Relaxed crystal structures

TiSnS3 (R-3), relaxed in r2SCAN+rVV10:
{"group": "R-3", "cell": {"a": 6.358, "c": 18.741}, "sites": [["Sn", "6c", 0, 0, 0.1387], ["Ti", "6c", 0, 0, 0.3444], ["S", "18f", 0.3817, 0.012, 0.074]]}

TiSnS3 (P-31m), relaxed in r2SCAN+rVV10:
{"group": "P-31m", "cell": {"a": 6.241, "c": 8.455}, "sites": [["Sn", "2e", 0, 0, 0.2926], ["Ti", "2c", "1/3", "2/3", 0], ["S", "6k", 0.3723, 0, 0.1662]]}

TiSnS3 (P21/m), relaxed in r2SCAN+rVV10:
{"group": "P2_1/m", "cell": {"a": 7.838, "b": 3.549, "c": 8.636, "beta": 97.33}, "sites": [["Sn", "2e", 0.7036, 0.75, 0.4218], ["Ti", "2e", 0.8984, 0.25, 0.1341], ["S", "2e", 0.1836, 0.25, 1.0509], ["S", "2e", -0.0005, 0.75, 0.3243], ["S", "2e", 0.6138, 0.25, 0.2128]]}

TiSnS3 (Pnma), relaxed in r2SCAN+rVV10:
{"group": "Pnma", "cell": {"a": 13.589, "b": 3.545, "c": 9.361}, "sites": [["Sn", "4c", 0.1557, 0.75, 0.4392], ["Ti", "4c", 0.0435, 0.25, 0.1499], ["S", "4c", 0.8957, 0.25, 0.0081], ["S", "4c", 0.9833, 0.75, 0.3099], ["S", "4c", 0.206, 0.25, 0.2545]]}

SnNbS3 (P21/c), relaxed in r2SCAN:
{"group": "P2_1/c", "cell": {"a": 3.622, "b": 13.966, "c": 9.107, "beta": 89.15}, "sites": [["Nb", "4e", 0.3352, 0.5407, 0.139], ["Sn", "4e", 0.7537, 0.6726, 0.4419], ["S", "4e", 0.209, 0.387, 0.0225], ["S", "4e", 0.7723, 0.4938, 0.3141], ["S", "4e", 0.2652, 0.7078, 0.2515]]}

TiSnS3 (P21/c), relaxed in r2SCAN+rVV10:
{"group": "P2_1/c", "cell": {"a": 11.613, "b": 6.676, "c": 5.879, "beta": 81.28}, "sites": [["Ti", "4e", -0.0018, 0.1213, 0.2472], ["S", "4e", 0.1233, 0.1251, 0.5437], ["S", "4e", 0.1258, 0.6238, 0.5461], ["Sn", "4e", 0.3757, 0.0262, 0.322], ["S", "4e", 0.4041, 0.0881, 0.7563]]}

TiSnS3 (Pnma), relaxed in r2SCAN+rVV10:
{"group": "Pnma", "cell": {"a": 6.696, "b": 9.257, "c": 6.454}, "sites": [["Ti", "4a", 0, 0, 0], ["Sn", "4c", 0.0667, 0.25, 0.4802], ["S", "4c", 0.4797, 0.25, 0.6124], ["S", "8d", 0.1945, 0.5542, 0.69]]}
